Relaxed crystal structures

Li8Zr4AsN7 (P3m1), relaxed in r2SCAN:
{"group": "P3m1", "cell": {"a": 6.692, "c": 5.847}, "sites": [["As", "1a", 0, 0, 0.2974], ["N", "3d", 0.5011, 0.4989, 0.2157], ["Zr", "3d", 0.8269, 0.1731, 0.0084], ["Zr", "1b", "1/3", "2/3", -0.0081], ["N", "3d", 0.1687, 0.8313, 0.8061], ["N", "1c", "2/3", "1/3", 0.797], ["Li", "1a", 0, 0, 0.684], ["Li", "3d", 0.5051, 0.4949, 0.6453], ["Li", "3d", 0.1923, 0.8077, 0.3854], ["Li", "1c", "2/3", "1/3", 0.3737]]}

Li13MgScZr6N14 (P3), relaxed in r2SCAN:
{"group": "P3", "cell": {"a": 8.69, "c": 5.462}, "sites": [["Sc", "1a", 0, 0, 0.0014], ["Zr", "3d", 0.2818, 0.8617, 0.0161], ["Zr", "3d", 0.718, 0.1438, -0.0088], ["N", "3d", 0.1922, 0.241, 0.2238], ["N", "3d", 0.4746, 0.0964, 0.2213], ["N", "1b", "1/3", "2/3", 0.2342], ["N", "3d", 0.8076, 0.7583, 0.7801], ["N", "3d", 0.5239, 0.9025, 0.7738], ["N", "1c", "2/3", "1/3", 0.7748], ["Li", "3d", 0.1835, 0.2368, 0.623], ["Li", "3d", 0.4726, 0.093, 0.6169], ["Mg", "1b", "1/3", "2/3", 0.6112], ["Li", "3d", 0.8172, 0.764, 0.384], ["Li", "3d", 0.5395, 0.9248, 0.3781], ["Li", "1c", "2/3", "1/3", 0.3791]]}

Li4Mg2HfZr3N8 (R-3m), relaxed in r2SCAN:
{"group": "R-3m", "cell": {"a": 6.472, "c": 31.694}, "sites": [["Mg", "3a", 0, 0, 0], ["Mg", "9e", 0.5, 0, 0], ["Hf", "6c", 0, 0, 0.4139], ["Zr", "18h", 0.5, 0.5, 0.4139], ["Li", "6c", 0, 0, 0.1866], ["Li", "18h", 0.4995, 0.5005, 0.1867], ["N", "6c", 0, 0, 0.291], ["N", "18h", 0.499, 0.501, 0.291], ["N", "6c", 0, 0, 0.1192], ["N", "18h", 0.4989, 0.5011, 0.119]]}

Li6Mg3Hf2Zr4N12 (C2/m), relaxed in r2SCAN:
{"group": "C2/m", "cell": {"a": 5.6, "b": 9.699, "c": 10.727, "beta": 100.02}, "sites": [["Mg", "2a", 0, 0, 0], ["Mg", "4g", 0, 0.3338, 0], ["N", "4i", 0.7068, 0, 0.1274], ["N", "8j", 0.7102, 0.3345, 0.1271], ["Hf", "4i", 0.414, 0, 0.2419], ["Zr", "8j", 0.4139, 0.3333, 0.2417], ["N", "4i", 0.121, 0, 0.357], ["N", "8j", 0.118, 0.3343, 0.357], ["Li", "4i", 0.1868, 0, 0.5602], ["Li", "8j", 0.1867, 0.3333, 0.5602]]}

Li12Mg3Hf2Zr7N18 (C2/m), relaxed in r2SCAN:
{"group": "C2/m", "cell": {"a": 5.625, "b": 9.743, "c": 16.107, "beta": 96.68}, "sites": [["Mg", "2a", 0, 0, 0], ["Mg", "4g", 0, 0.334, 0], ["N", "4i", 0.6924, 0, 0.0841], ["N", "8j", 0.6958, 0.3345, 0.084], ["Hf", "4i", 0.3866, 0, 0.1596], ["Zr", "8j", 0.3866, 0.3333, 0.1593], ["N", "4i", 0.0805, 0, 0.2352], ["N", "8j", 0.0774, 0.3344, 0.2352], ["Li", "4i", 0.7637, 0, 0.2899], ["Li", "8j", 0.7632, 0.3332, 0.2899], ["Li", "4i", 0.1235, 0, 0.3691], ["Li", "8j", 0.1229, 0.3335, 0.3691], ["N", "4i", 0.808, 0, 0.4237], ["N", "8j", 0.8079, 0.3333, 0.4237], ["Zr", "2d", 0, 0.5, 0.5], ["Zr", "4h", 0, 0.1667, 0.5]]}

Li12Mg3Hf2Zr7N18 (Cm), relaxed in r2SCAN:
{"group": "Cm", "cell": {"a": 5.685, "b": 9.856, "c": 16.326, "beta": 88.44}, "sites": [["Hf", "2a", -0.0074, 0, 0.0054], ["Zr", "4b", 0.0021, 0.3326, 0.0037], ["N", "2a", 0.3103, 0, 0.0749], ["N", "4b", 0.3335, 0.3282, 0.0727], ["Li", "4b", 0.6533, 0.3238, 0.1282], ["Mg", "2a", 0.3673, 0, 0.1972], ["Li", "4b", 0.3243, 0.3499, 0.2013], ["N", "2a", 0.6678, 0, 0.2653], ["N", "4b", 0.6733, 0.3372, 0.2574], ["Hf", "2a", -0.0077, 0, 0.3386], ["Zr", "4b", 0.0018, 0.3326, 0.3367], ["N", "2a", 0.3099, 0, 0.408], ["N", "4b", 0.3333, 0.3283, 0.4058], ["Li", "4b", 0.6532, 0.3235, 0.4613], ["Mg", "2a", 0.3664, 0, 0.5303], ["Li", "4b", 0.324, 0.35, 0.5345], ["N", "2a", 0.6663, 0, 0.5984], ["N", "4b", 0.675, 0.336, 0.5904], ["Zr", "2a", -0.0088, 0, 0.6727], ["Zr", "4b", 0.0008, 0.3325, 0.6698], ["N", "2a", 0.3124, 0, 0.7418], ["N", "4b", 0.3326, 0.3271, 0.7397], ["Li", "4b", 0.6532, 0.3237, 0.795], ["Mg", "2a", 0.3678, 0, 0.864], ["Li", "4b", 0.3244, 0.3497, 0.8683], ["N", "2a", 0.6682, 0, 0.9322], ["N", "4b", 0.6735, 0.3373, 0.9243]]}

Li4MgZr3N6 (P3), relaxed in r2SCAN:
{"group": "P3", "cell": {"a": 5.719, "c": 5.447}, "sites": [["Zr", "3d", 0.3367, 0.0011, 0], ["N", "1a", 0, 0, 0.224], ["N", "1b", "1/3", "2/3", 0.2247], ["N", "1c", "2/3", "1/3", 0.2005], ["N", "3d", 0.6701, -0.0148, 0.7779], ["Mg", "1a", 0, 0, 0.5957], ["Li", "1b", "1/3", "2/3", 0.6194], ["Li", "3d", 0.6315, 0.0342, 0.4072]]}
